Relaxed structures from a DFT study of interstitial Hf in Si (Fd-3m)

They can include metastable forms, forms that only their symmetry keeps from distorting, and reference structures, such as a clean host or a free molecule. Many lattices were held, and may come from another functional. Learned potentials proposed many of the starting structures, and made any amorphous part.

A supercell with the defect (1 Hf and 216 Si atoms), relaxed in HSE06:
217
Lattice="16.3327 0 0 0 0 16.3327 0 -16.3327 0" pbc="T T T"
Si 6.125 -15.651 0.681
Si 0.706 -15.637 0.697
Si 3.411 -12.923 0.681
Si 8.809 -12.892 0.672
Si 14.29 -12.931 0.692
Si 0.679 -10.209 0.682
Si 6.11 -10.193 0.68
Si 11.568 -10.208 0.681
Si 3.399 -7.482 0.679
Si 8.841 -7.494 0.68
Si 14.293 -7.489 0.677
Si 0.687 -4.771 0.665
Si 6.127 -4.761 0.681
Si 11.558 -4.786 0.692
Si 14.406 -2.154 0.678
Si 3.405 -2.043 0.677
Si 8.854 -2.036 0.686
Si 11.433 -15.499 0.815
Si 4.767 -14.29 2.044
Si 15.655 -14.292 2.038
Si 2.041 -11.569 2.041
Si 12.929 -11.561 2.044
Si 7.461 -11.544 2.048
Si 10.206 -8.851 2.043
Si 4.754 -8.837 2.045
Si 15.651 -8.847 2.042
Si 2.04 -6.125 2.041
Si 7.487 -6.123 2.041
Si 12.929 -6.138 2.044
Si 4.764 -3.402 2.042
Si 10.215 -3.401 2.035
Si 2.055 -0.679 2.046
Si 7.48 -0.68 2.04
Si 10.101 -14.184 2.149
Si 15.696 -3.449 2.103
Si 12.887 -0.63 2.054
Si 3.412 -15.652 3.411
Si 8.81 -15.663 3.439
Si 14.289 -15.641 3.397
Si 0.681 -12.932 3.4
Si 6.119 -12.926 3.406
Si 11.578 -12.892 3.441
Si 3.4 -10.207 3.403
Si 8.843 -10.202 3.406
Si 14.291 -10.208 3.404
Si 0.679 -7.486 3.401
Si 6.124 -7.482 3.403
Si 11.569 -7.494 3.409
Si 3.402 -4.763 3.4
Si 8.853 -4.762 3.397
Si 14.27 -4.782 3.422
Si 0.695 -2.02 3.419
Si 6.125 -2.041 3.403
Si 11.564 -2.036 3.395
Si 2.041 -14.291 4.764
Si 7.463 -14.284 4.786
Si 12.929 -14.29 4.77
Si 4.759 -11.566 4.767
Si 15.653 -11.571 4.762
Si 10.201 -11.544 4.789
Si 12.931 -8.851 4.767
Si 2.041 -8.847 4.763
Si 7.483 -8.842 4.767
Si 4.763 -6.123 4.763
Si 10.209 -6.123 4.763
Si 15.653 -6.132 4.77
Si 2.046 -3.403 4.768
Si 7.489 -3.404 4.76
Si 12.924 -3.394 4.765
Si 4.769 -0.682 4.767
Si 10.209 -0.68 4.769
Si 15.644 -0.672 4.766
Si 6.112 -15.652 6.138
Si 11.569 -15.651 6.125
Si 0.678 -15.65 6.123
Si 3.399 -12.93 6.127
Si 8.843 -12.926 6.13
Si 14.29 -12.929 6.125
Si 0.68 -10.21 6.124
Si 6.123 -10.207 6.126
Si 11.57 -10.193 6.14
Si 3.403 -7.486 6.123
Si 8.847 -7.482 6.126
Si 14.289 -7.491 6.126
Si 0.68 -4.763 6.124
Si 6.127 -4.763 6.123
Si 11.568 -4.761 6.123
Si 3.406 -2.04 6.124
Si 8.847 -2.041 6.124
Si 14.29 -2.04 6.124
Si 4.756 -14.288 7.494
Si 10.206 -14.29 7.482
Si 15.651 -14.291 7.486
Si 2.04 -11.57 7.487
Si 7.482 -11.566 7.49
Si 12.931 -11.566 7.482
Si 15.651 -8.851 7.484
Si 4.762 -8.846 7.487
Si 10.204 -8.837 7.495
Si 2.042 -6.126 7.483
Si 7.486 -6.123 7.487
Si 12.929 -6.129 7.478
Si 4.766 -3.402 7.483
Si 10.208 -3.402 7.486
Si 15.652 -3.404 7.48
Si 2.044 -0.68 7.479
Si 7.482 -0.682 7.481
Si 12.93 -0.681 7.482
Si 3.4 -15.655 8.849
Si 8.839 -15.652 8.838
Si 14.292 -15.656 8.844
Si 0.678 -12.933 8.848
Si 6.123 -12.93 8.85
Si 11.568 -12.923 8.838
Si 3.403 -10.21 8.847
Si 8.847 -10.206 8.85
Si 14.289 -10.21 8.844
Si 0.681 -7.491 8.843
Si 6.127 -7.487 8.847
Si 3.407 -4.766 8.842
Si 8.85 -4.763 8.848
Si 14.293 -4.776 8.833
Si 0.691 -2.045 8.833
Si 6.125 -2.04 8.844
Si 11.572 -2.043 8.845
Si 11.571 -7.482 8.851
Si 2.041 -14.291 10.208
Si 7.485 -14.291 10.208
Si 12.928 -14.288 10.195
Si 4.762 -11.57 10.21
Si 10.208 -11.568 10.208
Si 15.652 -11.567 10.205
Si 2.042 -8.85 10.207
Si 12.929 -8.855 10.204
Si 7.486 -8.847 10.209
Si 4.766 -6.126 10.207
Si 10.208 -6.125 10.209
Si 15.652 -6.132 10.202
Si 2.049 -3.404 10.201
Si 7.482 -3.404 10.203
Si 12.937 -3.416 10.192
Si 4.771 -0.68 10.205
Si 10.203 -0.679 10.194
Si 15.664 -0.688 10.192
Si 11.552 -15.637 11.543
Si 14.321 -2.073 11.533
Si 0.689 -15.67 11.561
Si 6.126 -15.65 11.572
Si 3.402 -12.932 11.572
Si 8.849 -12.932 11.568
Si 14.27 -12.917 11.557
Si 0.679 -10.21 11.57
Si 6.126 -10.21 11.57
Si 11.567 -10.209 11.571
Si 3.407 -7.491 11.569
Si 8.849 -7.487 11.571
Si 14.294 -7.501 11.557
Si 0.693 -4.776 11.557
Si 6.126 -4.763 11.57
Si 11.584 -4.771 11.562
Si 3.417 -2.045 11.559
Si 8.83 -2.02 11.555
Si 12.937 -0.694 12.794
Si 4.764 -14.29 12.931
Si 10.211 -14.292 12.927
Si 15.696 -14.238 12.888
Si 2.045 -11.566 12.931
Si 7.487 -11.571 12.929
Si 12.923 -11.566 12.937
Si 4.765 -8.851 12.931
Si 15.653 -8.854 12.93
Si 10.208 -8.847 12.931
Si 2.048 -6.132 12.93
Si 7.479 -6.132 12.929
Si 12.938 -6.142 12.917
Si 4.769 -3.404 12.93
Si 10.147 -3.449 12.886
Si 15.671 -3.419 12.911
Si 2.058 -0.688 12.918
Si 7.484 -0.672 12.938
Si 14.394 -15.648 14.189
Si 11.571 -2.153 14.177
Si 3.406 -15.655 14.29
Si 8.852 -15.64 14.293
Si 0.693 -12.916 14.313
Si 6.125 -12.929 14.292
Si 11.557 -12.931 14.292
Si 3.406 -10.21 14.293
Si 8.845 -10.208 14.292
Si 14.29 -10.209 14.292
Si 0.692 -7.501 14.288
Si 6.124 -7.491 14.293
Si 11.573 -7.489 14.289
Si 3.417 -4.776 14.289
Si 8.828 -4.782 14.312
Si 14.325 -4.801 14.257
Si 0.716 -2.073 14.261
Si 6.126 -2.04 14.292
Si 15.665 -6.142 15.645
Si 12.946 -3.536 15.637
Si 2.057 -3.416 15.646
Si 15.788 -0.695 15.646
Si 2.055 -14.288 15.655
Si 7.479 -14.29 15.653
Si 12.884 -14.262 15.698
Si 4.768 -11.566 15.652
Si 10.206 -11.562 15.654
Si 15.645 -11.566 15.66
Si 2.046 -8.855 15.653
Si 7.483 -8.851 15.651
Si 12.931 -8.851 15.652
Si 4.771 -6.129 15.654
Si 10.206 -6.138 15.654
Si 7.484 -3.394 15.658
Si 4.767 -0.681 15.652
Hf 12.92 -0.672 15.663
Si 10.193 -0.63 15.695
